Relaxed surfaces of FeGaO3 (R-3)

Miller indices refer to the conventional cell with roughly a = 5.0 Å, c = 13.6 Å. A slab's termination, or an adsorbate's site, needn't be the most stable one. Unless it was free, the lattice is the bulk crystal's, which may come from another functional.

A (11-23) slab (20 Fe, 20 Ga and 60 O atoms), relaxed in r2SCAN+rVV10+U:
100
Lattice="8.7012 0 0 -2.9004 10.355 0 0 0 25.3853" pbc="T T F"
O 0.044 0.241 7.841
O 3.03 0.415 7.833
O 5.803 0.356 7.796
O 4.23 5.271 7.902
O -1.261 5.242 8.147
O 1.282 5.224 8.211
O -1.207 8.191 8.245
Fe 1.46 1.547 8.282
O -0.01 2.744 8.287
Fe -0.002 6.623 8.26
Fe 7.316 1.452 8.388
Ga 4.421 1.588 8.351
O 1.356 8.102 8.395
O 4.415 8.051 8.442
O 5.851 2.858 8.538
Ga 2.899 9.035 8.487
O 2.954 2.825 8.594
Ga 5.952 8.993 8.667
Fe 5.728 4.92 8.761
Ga 2.872 4.795 9.006
Ga 0.043 9.356 8.962
Ga 0.031 4.257 9.353
O 1.513 1.027 10.151
O 7.189 1.117 10.32
O 4.506 1.199 10.286
O 0.011 6.279 10.27
O 3.013 6.24 10.384
O 5.716 6.176 10.431
Fe 4.416 7.67 10.431
O 2.874 8.966 10.464
Fe 5.882 2.752 10.556
O 1.549 3.877 10.552
O 4.294 3.893 10.605
O 5.789 9.09 10.598
Fe 2.888 2.326 10.668
O 7.344 4.003 10.718
O 0.244 8.982 10.718
Fe 1.494 7.397 10.812
Ga 0.072 0.624 11.328
Ga 5.759 0.178 11.542
Ga -1.404 5.883 11.487
Ga 4.334 5.367 11.774
O 5.845 2.158 12.424
Fe 1.373 3.947 12.442
O 0.15 2.241 12.512
O 4.324 7.302 12.476
O 2.78 2.357 12.592
O -1.293 7.451 12.634
Fe -0.018 9.122 12.551
O 4.422 10.15 12.646
O 1.379 7.517 12.739
O 5.922 4.954 12.793
Fe 5.819 8.544 12.835
O -1.608 10.216 12.752
O 4.377 0.009 12.909
Fe 7.328 3.364 12.944
O -0.15 5.071 12.873
O 2.856 5.154 12.962
Ga 4.368 1.945 13.611
Ga 2.942 7.134 13.843
Ga 1.404 1.428 13.898
Ga -0.072 6.687 14.058
Fe 4.307 10.27 14.573
O 1.357 3.308 14.668
Fe 5.813 4.985 14.718
O 5.557 8.684 14.667
O 4.408 3.419 14.781
O 7.152 3.435 14.833
Fe 2.819 4.56 14.83
O 0.012 8.577 14.787
O 2.927 8.701 14.921
O 2.986 1.136 14.954
O 5.688 1.072 15.001
Fe 1.385 9.996 14.954
O -0.011 1.032 15.115
O 4.196 6.112 15.1
O 1.512 6.194 15.065
O -1.513 6.285 15.234
Ga -0.031 3.055 16.033
Ga 5.829 2.517 16.379
Ga 5.758 8.31 16.423
Fe 2.974 2.392 16.624
Ga -0.152 8.674 16.718
O 2.85 4.454 16.847
O 5.747 4.487 16.791
Ga 2.902 8.631 16.899
O 1.386 9.616 16.944
Ga 4.28 5.724 17.034
Fe 1.385 5.86 16.997
O 4.444 9.565 16.991
Fe 0.002 0.688 17.125
O 0.01 4.567 17.099
Fe -1.46 5.764 17.103
O -1.694 9.475 17.141
O 1.261 2.069 17.238
O 7.42 2.088 17.174
O 4.472 2.04 17.483
O -0.044 7.071 17.545
O 5.671 6.897 17.552
O 2.898 6.956 17.589

A (0001) slab (8 Fe, 8 Ga and 24 O atoms), relaxed in r2SCAN+rVV10+U:
40
Lattice="5.0236 0 0 -2.5118 4.3506 0 0 0 31.707" pbc="T T F"
Ga 0 0 7.804
O 1.764 0.075 7.896
O 4.077 1.49 7.896
O 1.695 2.786 7.896
Fe 0 2.9 8.788
Fe 2.512 1.45 9.211
O 0.761 1.541 10.2
O -1.558 2.921 10.2
O 0.797 4.24 10.2
Ga 0 0 11.088
Ga 0 2.9 11.579
O -0.739 1.341 12.44
O 1.719 3.04 12.44
O -0.981 4.32 12.44
Fe 2.512 1.45 13.258
Fe 0 0 13.92
O 3.256 0.117 14.743
O 0.985 1.472 14.743
O 3.294 2.762 14.743
Ga 0 2.9 15.582
Ga 2.512 1.45 16.123
O -0.783 1.589 16.962
O 1.527 2.878 16.962
O -0.744 4.234 16.962
Fe 0 0 17.784
Fe 0 2.9 18.446
O 3.493 0.031 19.265
O 0.792 1.311 19.265
O 3.251 3.009 19.265
Ga 2.512 1.45 20.125
Ga 0 0 20.616
O 1.715 0.111 21.505
O 4.07 1.429 21.505
O 1.751 2.81 21.505
Fe 0 2.9 22.493
Fe 2.512 1.45 22.916
O 0.817 1.565 23.807
O -1.565 2.861 23.807
O 0.748 4.275 23.807
Ga 0 0 23.899

A (01-12) slab (12 Fe, 12 Ga and 36 O atoms), relaxed in r2SCAN+rVV10+U:
60
Lattice="5.0236 0 0 0 10.7535 0 0 0 23.7366" pbc="T T F"
O 1.741 0.421 7.112
O 1.741 5.798 7.112
O 0.801 3.151 7.154
O 0.801 8.528 7.154
Fe 0.172 1.354 7.5
Fe 0.172 6.731 7.5
Ga 2.377 4.053 7.577
Ga 2.377 9.43 7.577
O 3.485 2.561 8.096
O 4.026 5.186 8.108
O 3.485 7.938 8.096
O 4.026 10.562 8.108
Fe 2.563 1.052 8.947
Ga 4.983 3.715 8.904
Fe 2.563 6.429 8.947
Ga 4.983 9.092 8.904
O 0.76 1.77 9.364
O 1.699 4.457 9.367
O 0.76 7.146 9.364
O 1.699 9.834 9.367
O 4.264 3.552 10.695
O 4.264 8.928 10.695
O 3.309 0.887 10.762
O 3.309 6.264 10.762
Ga 0.003 1.678 11.119
Fe 2.512 4.327 11.108
Ga 0.003 7.055 11.119
Fe 2.512 9.704 11.108
O 0.989 0.206 11.873
O 1.522 2.824 11.863
O 0.989 5.583 11.873
O 1.522 8.201 11.863
Ga 2.509 1.352 12.618
Fe 0 4.08 12.629
Ga 2.509 6.729 12.618
Fe 0 9.457 12.629
O 4.227 2.143 12.974
O 3.272 4.855 13.042
O 4.227 7.519 12.974
O 3.272 10.232 13.042
O 1.751 1.26 14.372
O 0.813 3.95 14.37
O 1.751 6.637 14.372
O 0.813 9.326 14.37
Fe 4.972 1.978 14.79
Ga 2.552 4.692 14.832
Fe 4.972 7.355 14.79
Ga 2.552 10.068 14.832
O 4.05 0.469 15.641
O 3.51 3.221 15.628
O 4.05 5.846 15.641
O 3.51 8.598 15.628
Fe 2.34 1.676 16.237
Ga 0.135 4.353 16.16
Fe 2.34 7.052 16.237
Ga 0.135 9.73 16.16
O 0.771 2.608 16.625
O 1.711 5.255 16.583
O 0.771 7.985 16.625
O 1.711 10.632 16.583

A (01-15) slab (20 Fe, 20 Ga and 60 O atoms), relaxed in r2SCAN+rVV10+U:
100
Lattice="5.0236 0 0 0 17.0967 0 0 0 25.4587" pbc="T T F"
O 4.647 5.982 6.916
O 2.135 14.53 6.916
O 2.886 0.818 6.989
O 0.374 9.366 6.989
Fe 4.834 7.695 7.602
Fe 2.322 16.244 7.602
Ga 2.677 2.437 7.676
Ga 0.166 10.986 7.677
O 1.906 4.079 7.964
O 4.418 12.627 7.964
O 4.356 2.939 8.346
Fe 0.138 4.881 8.278
O 3.114 8.248 8.294
O 1.844 11.488 8.345
Fe 2.65 13.429 8.278
O 0.602 16.796 8.295
Ga 0.161 1.399 8.929
Ga 2.673 9.947 8.929
O 0.766 6.741 9.131
O 3.278 15.29 9.132
O 1.862 1.979 9.435
O 4.374 10.527 9.435
O 3.496 5.601 9.764
Ga 2.485 7.234 9.778
O 0.984 14.15 9.764
Ga 4.997 15.782 9.778
Fe 2.458 3.991 9.943
Fe 4.969 12.539 9.943
O 4.272 0.597 10.336
O 1.76 9.146 10.336
O 0.726 4.446 10.547
O 3.237 12.995 10.547
Ga 5.002 6.286 10.938
Ga 2.49 14.834 10.938
Fe 2.539 1.091 11.031
O 4.035 7.967 11.005
Fe 0.027 9.639 11.031
O 1.523 16.516 11.005
O 3.305 3.027 11.451
O 0.793 11.576 11.451
O 1.714 6.872 11.648
O 4.225 15.42 11.648
Ga 5.02 3.569 12.095
Ga 2.508 12.117 12.095
O 0.989 1.917 12.178
O 3.5 10.465 12.178
Fe 0.019 0.204 12.26
Fe 2.53 8.752 12.26
O 4.256 5.439 12.529
O 1.744 13.987 12.529
O 3.279 0.774 12.93
O 0.767 9.322 12.93
Fe 2.493 6.009 13.199
Fe 5.005 14.557 13.199
O 1.523 4.296 13.28
O 4.035 12.844 13.28
Ga 2.516 2.644 13.364
Ga 0.004 11.193 13.364
O 3.31 7.89 13.811
O 0.798 16.438 13.811
O 4.231 3.185 14.008
O 1.719 11.734 14.008
Fe 4.996 5.122 14.427
Fe 2.484 13.671 14.427
O 0.989 6.794 14.454
Ga 0.022 8.476 14.521
O 3.501 15.342 14.454
Ga 2.534 17.024 14.521
O 1.786 1.766 14.912
O 4.298 10.315 14.912
O 3.264 5.616 15.123
O 0.752 14.164 15.123
Fe 0.054 2.222 15.515
Fe 2.566 10.771 15.515
O 4.04 0.612 15.694
Ga 2.538 7.527 15.68
O 1.528 9.16 15.694
Ga 0.026 16.076 15.68
O 0.65 4.234 16.024
O 3.162 12.783 16.024
O 4.258 8.02 16.327
O 1.746 16.568 16.327
Ga 2.35 4.814 16.529
Ga 4.862 13.362 16.529
O 3.179 3.274 17.113
O 0.668 11.822 17.113
Fe 2.374 1.332 17.18
O 1.91 6.513 17.164
Fe 4.886 9.881 17.18
O 4.422 15.062 17.164
O 0.606 2.134 17.495
O 3.118 10.683 17.495
Ga 4.858 3.776 17.782
Ga 2.346 12.324 17.782
Fe 0.19 7.066 17.857
Fe 2.702 15.614 17.857
O 2.889 0.231 18.543
O 4.649 5.395 18.47
O 0.377 8.78 18.543
O 2.138 13.944 18.47

A (10-14) slab (16 Fe, 16 Ga and 48 O atoms), relaxed in r2SCAN+rVV10+U:
80
Lattice="5.0236 0 0 0 14.7169 0 0 0 24.908" pbc="T T F"
O 3.529 5.152 7.127
O 3.529 12.51 7.127
O 4.29 2.43 7.888
O 0.741 6.482 7.881
O 4.29 9.789 7.888
O 0.741 13.84 7.881
Fe 4.874 4.413 8.123
Fe 4.874 11.772 8.123
Ga 4.94 0.665 8.378
Fe 2.445 5.848 8.444
Ga 4.94 8.023 8.378
Fe 2.445 13.207 8.444
Ga 2.649 2.29 8.817
O 1.684 3.908 8.823
Ga 2.649 9.649 8.817
O 1.683 11.266 8.823
O 3.182 0.333 8.916
O 3.183 7.692 8.916
O 1.016 1.379 9.742
O 1.016 8.738 9.742
O 3.996 4.998 9.807
O 3.996 12.357 9.807
O 3.252 2.446 10.638
O 1.689 6.007 10.609
O 3.252 9.804 10.638
O 1.689 13.366 10.609
Fe 2.487 0.378 10.897
Ga 2.501 4.222 10.894
Fe 2.487 7.736 10.897
Ga 2.5 11.58 10.894
Fe 0.008 1.988 11.33
Ga 4.992 5.623 11.325
Fe 0.008 9.346 11.33
Ga 4.992 12.981 11.325
O 4.275 0.03 11.603
O 0.783 3.749 11.63
O 4.275 7.388 11.603
O 0.783 11.107 11.63
O 3.501 4.796 12.444
O 3.501 12.154 12.444
O 1.523 1.065 12.464
O 1.523 8.424 12.464
O 4.241 2.112 13.278
O 0.749 5.831 13.305
O 4.241 9.471 13.278
O 0.749 13.19 13.305
Ga 0.032 0.238 13.583
Fe 5.016 3.873 13.578
Ga 0.032 7.597 13.583
Fe 5.016 11.232 13.578
Ga 2.523 1.64 14.014
Fe 2.537 5.484 14.011
Ga 2.523 8.998 14.014
Fe 2.537 12.842 14.011
O 1.772 3.415 14.27
O 3.335 7.212 14.299
O 1.772 10.774 14.27
O 3.335 14.571 14.299
O 1.028 0.863 15.101
O 1.028 8.221 15.101
O 4.008 4.482 15.166
O 4.008 11.84 15.166
O 1.841 5.528 15.992
O 1.841 12.886 15.992
O 3.34 1.953 16.085
Ga 2.375 3.571 16.091
O 3.34 9.312 16.085
Ga 2.375 10.929 16.091
Fe 2.579 0.013 16.464
Ga 0.083 5.196 16.53
Fe 2.579 7.371 16.464
Ga 0.083 12.555 16.53
Fe 0.15 1.448 16.785
Fe 0.15 8.806 16.785
O 0.734 3.431 17.02
O 4.282 6.738 17.027
O 0.734 10.789 17.02
O 4.282 14.096 17.027
O 1.495 0.709 17.781
O 1.495 8.068 17.781

A (22-43) slab (20 Fe, 20 Ga and 60 O atoms), relaxed in r2SCAN+rVV10+U:
100
Lattice="8.7012 0 0 1.4502 9.3967 0 0 0 26.3121" pbc="T T F"
O 2.985 8.217 6.979
O 6.083 7.95 7.307
O 8.645 7.885 7.383
Fe 5.89 0.052 7.643
O 4.301 1.106 7.693
Fe 4.466 8.966 7.711
Ga 1.635 7.82 8.085
O 7.26 1.282 8.188
O 1.807 1.381 8.231
Ga 8.88 2.059 8.165
O 2.757 4.037 8.303
O 8.38 3.784 8.364
O 5.273 3.697 8.48
Ga 7.281 7.021 8.486
Ga 3.734 2.502 8.739
Fe 4.228 5.261 8.994
Fe 1.234 4.811 9.097
O 2.621 6.443 9.193
Ga 6.792 3.34 9.435
O 8.687 6.246 9.435
O 5.807 6.339 9.52
O 7.263 8.717 9.565
O 4.285 8.71 9.69
O 1.631 8.812 9.702
Fe 1.641 0.899 10.178
Fe 7.293 0.447 10.254
O 8.717 1.966 10.44
O 6.065 1.974 10.523
O 3.055 2.147 10.541
Ga 2.862 7.592 10.737
Ga 5.805 8.176 10.679
O 4.23 4.601 10.802
O 1.302 4.405 10.97
O 7.304 4.369 10.957
Fe 8.667 6.034 11.358
Fe 5.787 5.451 11.495
O 4.439 7.086 11.735
Ga 2.937 3.738 11.822
O 7.068 7.059 11.813
Ga 8.686 3.227 11.932
O 1.487 7.083 11.966
O 2.957 9.357 11.954
O 4.517 0.067 12.094
O 7.168 0.045 12.159
Fe 5.805 1.71 12.379
Fe 2.968 1.032 12.715
O 1.596 2.606 12.868
O 4.225 2.685 12.963
O 8.646 5.019 13.149
Ga 1.468 8.773 13.067
O 7.31 2.705 13.165
Ga 7.236 8.349 13.248
O 3.029 5.039 13.352
O 5.659 5.119 13.446
Fe 4.286 6.693 13.6
Fe 1.45 6.015 13.935
O 2.737 7.658 14.221
O 8.787 7.68 14.155
O 5.767 0.641 14.348
Ga 7.27 4.498 14.382
O 5.748 7.764 14.36
O 0.186 0.665 14.502
Ga 4.317 3.987 14.492
O 2.815 0.638 14.579
Fe 1.467 2.273 14.819
Fe 7.288 1.691 14.956
O 5.952 3.319 15.344
O 8.652 3.355 15.358
O 3.024 3.124 15.512
Ga 4.393 0.132 15.578
Ga 2.9 8.945 15.636
O 4.199 5.577 15.774
O 1.189 5.75 15.792
O 7.239 5.758 15.874
Fe 5.614 6.826 16.137
Fe 8.663 7.278 16.06
O 7.074 8.31 16.613
O 4.419 8.411 16.625
O 1.441 8.404 16.75
O 1.447 1.385 16.795
O 7.268 1.478 16.88
Ga 9.163 4.385 16.88
O 4.633 1.281 17.121
Fe 6.02 2.913 17.217
Fe 3.026 2.463 17.321
Ga 3.519 5.222 17.575
Ga 8.674 0.703 17.829
O 1.98 4.027 17.835
O 4.496 3.687 18.011
O 7.575 3.94 17.95
O 5.447 6.344 18.083
O 8.695 6.442 18.127
Ga 7.076 5.665 18.151
Ga 7.069 9.301 18.23
O 2.953 6.618 18.621
Fe 4.238 8.155 18.604
Fe 1.364 7.672 18.671
O 8.76 9.236 18.932
O 2.621 9.171 19.007
O 5.719 8.905 19.336

A (11-20) slab (20 Fe, 20 Ga and 60 O atoms), relaxed in r2SCAN+rVV10+U:
100
Lattice="8.7012 0 0 -2.9004 9.0548 0 0 0 26.1552" pbc="T T F"
O 4.33 3.288 7.114
O -1.471 7.815 7.114
O 7.428 3.395 7.345
O 1.627 7.922 7.345
O 1.281 3.313 7.365
O 4.181 7.84 7.365
Fe 5.73 4.023 8.003
Fe -0.07 8.55 8.003
Fe 5.764 0.181 8.109
Ga 0.007 2.102 8.131
Ga 2.9 2.683 8.057
Fe -0.037 4.709 8.109
Ga 2.907 6.629 8.131
Ga 5.801 7.21 8.057
O 1.575 1.111 8.69
O 4.475 5.638 8.69
O 4.171 1.124 8.757
O -1.63 5.651 8.757
O 7.278 1.139 8.96
O 1.477 5.667 8.96
O -0.031 3.384 9.687
O 2.869 7.912 9.687
O 5.661 3.333 9.839
O 3.03 3.373 9.831
O -0.139 7.861 9.839
O 5.931 7.9 9.831
Fe 1.465 0.316 10.512
Ga 4.338 1.954 10.51
Fe 4.366 4.843 10.512
Ga -1.463 6.482 10.51
Ga 7.219 2.529 10.6
Fe 1.473 4.227 10.61
Ga 1.418 7.056 10.6
Fe 4.374 8.754 10.61
O 5.916 1.145 11.301
O -0.132 1.158 11.331
O 0.115 5.672 11.301
O 2.768 5.686 11.331
O 2.922 1.14 11.522
O 5.823 5.668 11.522
O 4.329 3.373 12.099
O -1.472 7.901 12.099
O 7.387 3.368 12.317
O 1.587 7.895 12.317
O 1.335 3.372 12.354
O 4.235 7.9 12.354
Fe 5.81 0.322 13.095
Ga -0.008 1.991 13.083
Ga 2.909 2.536 13.072
Fe 5.792 4.206 13.061
Fe 0.009 4.849 13.095
Ga 2.892 6.519 13.083
Ga 5.809 7.063 13.072
Fe -0.009 8.733 13.061
O 1.566 1.155 13.801
O 4.214 1.159 13.838
O -1.587 5.687 13.838
O 4.466 5.683 13.801
O 7.273 1.154 14.056
O 1.472 5.681 14.056
O -0.022 3.387 14.633
O 2.879 7.914 14.633
O 3.032 3.369 14.824
O 5.933 7.897 14.824
O 5.686 3.383 14.854
O -0.115 7.91 14.854
Fe 1.427 0.3 15.545
Fe 4.327 4.828 15.545
Ga 4.382 1.999 15.555
Ga 7.264 2.573 15.645
Fe 1.435 4.212 15.643
Ga -1.418 6.526 15.555
Ga 1.463 7.1 15.645
Fe 4.336 8.739 15.643
O -0.13 1.155 16.324
O 5.94 1.194 16.316
O 0.139 5.721 16.316
O 2.771 5.682 16.324
O 2.931 1.143 16.468
O 5.832 5.671 16.468
O 4.324 3.388 17.195
O -1.477 7.915 17.195
O 7.43 3.403 17.398
O 1.63 7.931 17.398
O 1.326 3.416 17.465
O 4.226 7.944 17.465
Ga 2.894 2.426 18.024
Fe 5.838 4.346 18.047
Ga 5.794 6.953 18.024
Fe 0.037 8.873 18.047
Ga 0 1.844 18.098
Ga 2.9 6.372 18.098
Fe 5.871 0.504 18.153
Fe 0.07 5.032 18.153
O 4.174 1.132 18.811
O 1.62 1.214 18.79
O -1.627 5.66 18.811
O 4.52 5.742 18.79
O 7.272 1.24 19.041
O 1.471 5.767 19.041

A (10-11) slab (12 Fe, 12 Ga and 36 O atoms), relaxed in r2SCAN+rVV10+U:
60
Lattice="5.0236 0 0 0 9.508 0 0 0 26.1304" pbc="T T F"
O 3.91 3.453 7.007
O 1.398 8.207 7.007
Ga 2.397 2.845 7.741
Ga 4.909 7.599 7.741
O 1.15 1.497 7.788
O 3.662 6.251 7.788
Fe 4.69 4.627 8.171
Fe 2.178 9.381 8.17
O 1.536 4.338 8.464
O 4.048 9.092 8.464
O 3.228 2.066 9.298
O 0.716 6.82 9.298
Fe 4.939 1.221 9.359
Fe 2.427 5.975 9.359
O 3.897 4.575 9.971
O 1.385 9.329 9.971
Ga 2.482 3.244 10.557
Ga 4.994 7.998 10.558
O 0.719 2.521 10.719
O 3.231 7.275 10.719
O 4.184 0.2 11.173
O 1.672 4.954 11.173
Ga 4.975 4.235 11.565
Ga 2.463 8.989 11.565
O 3.498 2.901 12.09
O 0.987 7.655 12.09
Fe 0.002 1.496 12.392
Fe 2.514 6.25 12.392
O 1.742 0.723 12.825
O 4.254 5.477 12.825
O 0.77 3.259 13.306
O 3.281 8.013 13.306
Fe 2.51 2.485 13.738
Fe 5.021 7.239 13.738
O 4.037 1.081 14.04
O 1.525 5.835 14.04
Ga 0.048 4.5 14.566
Ga 2.56 9.254 14.566
O 3.351 3.782 14.957
O 0.839 8.536 14.957
O 1.792 1.46 15.411
O 4.304 6.214 15.411
Ga 0.03 0.737 15.573
Ga 2.542 5.491 15.573
O 1.127 4.161 16.16
O 3.638 8.915 16.159
O 4.308 1.915 16.832
Fe 2.596 2.761 16.771
O 1.796 6.669 16.832
Fe 0.084 7.515 16.771
O 3.487 4.397 17.666
O 0.976 9.151 17.666
Fe 0.334 4.109 17.96
Fe 2.846 8.862 17.96
O 1.362 2.485 18.342
O 3.874 7.239 18.342
Ga 0.115 1.136 18.389
Ga 2.627 5.89 18.389
O 3.625 0.528 19.124
O 1.113 5.282 19.123

A (02-27) slab (16 Fe, 16 Ga and 48 O atoms), relaxed in r2SCAN+rVV10+U:
80
Lattice="5.0236 0 0 2.5118 13.6029 0 0 0 25.6461" pbc="T T F"
O 5.412 6.186 6.795
O 4.351 9.499 7.198
O 4.551 2.887 7.299
Ga 5.157 7.854 7.274
Fe 4.806 4.655 7.709
Fe 2.778 10.352 7.852
O 1.771 8.545 7.954
O 3.404 12.132 7.965
O 3.094 5.349 8.316
Ga 4.939 12.982 8.602
O 1.724 1.152 8.657
Ga 2.666 7.105 8.727
O 6.072 11.297 8.708
Fe 5.035 1.998 8.841
O 4.388 7.733 9.085
Fe 5.102 9.73 9.287
O 4.018 0.253 9.354
O 5.756 4.002 9.362
O 3.307 10.232 9.777
Ga 2.487 12.297 9.814
Ga 2.454 4.557 9.933
O 3.466 2.964 10.168
O 1.751 6.541 10.219
O 4.222 12.827 10.434
Fe 2.462 1.337 10.5
Fe 5.043 7.115 10.847
O 5.86 9.104 10.924
O 4.025 5.481 11.043
O 0.723 1.939 11.111
Ga 4.993 3.8 11.207
Ga 2.544 9.755 11.503
O 6.796 11.656 11.505
O 1.696 4.511 11.831
O 3.524 8.125 11.813
Fe 5.035 12.304 12.086
O 3.276 0.635 12.239
Fe 2.537 6.46 12.167
O 4.057 10.65 12.491
Ga 5.001 1.302 12.731
O 5.809 7.144 12.74
O 4.239 3.212 12.906
Ga 5.046 9.055 12.915
O 3.478 13.309 13.155
O 6.772 9.721 13.407
Fe 2.487 3.897 13.479
Fe 2.5 11.655 13.56
O 1.5 2.231 13.833
O 3.327 5.845 13.815
Ga 2.48 0.601 14.143
O 5.763 12.303 14.141
Ga 5.054 6.556 14.44
O 4.301 8.418 14.535
O 0.998 4.875 14.604
O 4.187 1.253 14.722
Fe 5.004 3.241 14.799
Fe 2.561 9.019 15.146
O 3.314 11.132 15.212
O 3.273 3.815 15.427
O 1.558 7.392 15.478
Ga 2.57 5.8 15.714
Ga 5.048 11.663 15.832
O 1.717 0.124 15.869
O 4.291 6.355 16.284
O 6.029 10.103 16.292
Fe 4.945 0.627 16.359
O 0.636 2.624 16.561
Fe 5.012 8.358 16.805
Ga 2.357 3.252 16.919
O 6.487 12.662 16.938
O 3.299 9.205 16.989
Ga 2.596 10.977 17.044
O 1.93 5.007 17.33
O 3.253 1.811 17.693
O 4.132 11.827 17.681
Fe 2.246 0.004 17.794
Fe 5.241 5.701 17.937
O 5.496 7.469 18.347
O 0.672 0.858 18.448
Ga 4.89 2.502 18.372
O 4.635 4.171 18.852

A (02-21) slab (12 Fe, 12 Ga and 36 O atoms), relaxed in r2SCAN+rVV10+U:
60
Lattice="5.0236 0 0 -2.5118 9.1702 0 0 0 26.3974" pbc="T T F"
O 3.231 6.098 7.098
O 1.114 8.093 7.104
O 0.941 1.299 7.425
Ga -0.153 6.749 7.43
Fe 2.478 0.433 7.659
O -0.776 3.516 8.197
Fe 2.683 4.49 8.259
O 1.017 5.719 8.382
Ga 2.339 7.303 8.431
O -0.932 8.062 8.653
Ga 0.102 1.952 8.953
O 3.397 1.067 9.19
O 1.584 3.3 9.414
O 3.334 5.597 9.739
Fe 0.033 4.628 9.755
O 1.723 7.753 10.197
O 1.01 0.917 10.448
Fe -0.017 8.626 10.36
Ga 2.553 2.27 10.705
O -0.754 3.087 10.807
Ga 2.515 6.222 11.34
O 0.809 5.348 11.394
O -1.007 7.573 11.627
O 3.258 0.679 11.83
Fe 2.532 9.066 11.808
O 1.782 2.845 12.394
Fe 0.007 3.669 12.473
O 3.502 5.176 12.638
Ga 0.002 6.488 12.889
O 1.718 7.379 12.869
O 0.794 0.415 13.529
Ga 2.51 1.306 13.509
O 4.034 2.619 13.76
Fe 2.505 4.126 13.924
O 0.73 4.949 14.003
O -0.746 7.115 14.568
Fe 2.492 7.898 14.589
O 3.519 0.221 14.771
O 1.703 2.447 15.004
Ga -0.004 1.572 15.057
O 3.266 4.707 15.59
Ga -0.041 5.524 15.692
O 1.502 6.877 15.949
Fe 0.017 8.339 16.037
O 0.789 0.041 16.2
Fe 2.479 3.166 16.642
O 4.201 2.197 16.658
O 0.928 4.494 16.984
O -0.886 6.727 17.207
Ga 2.409 5.842 17.445
O 0.932 8.903 17.745
Ga 0.173 0.491 17.967
O 1.494 2.075 18.015
Fe -0.171 3.304 18.139
O 3.288 4.279 18.201
Fe 0.034 7.361 18.738
Ga 2.665 1.045 18.967
O 1.571 6.495 18.972
O 4.304 1.696 19.3
O -1.114 8.872 19.293
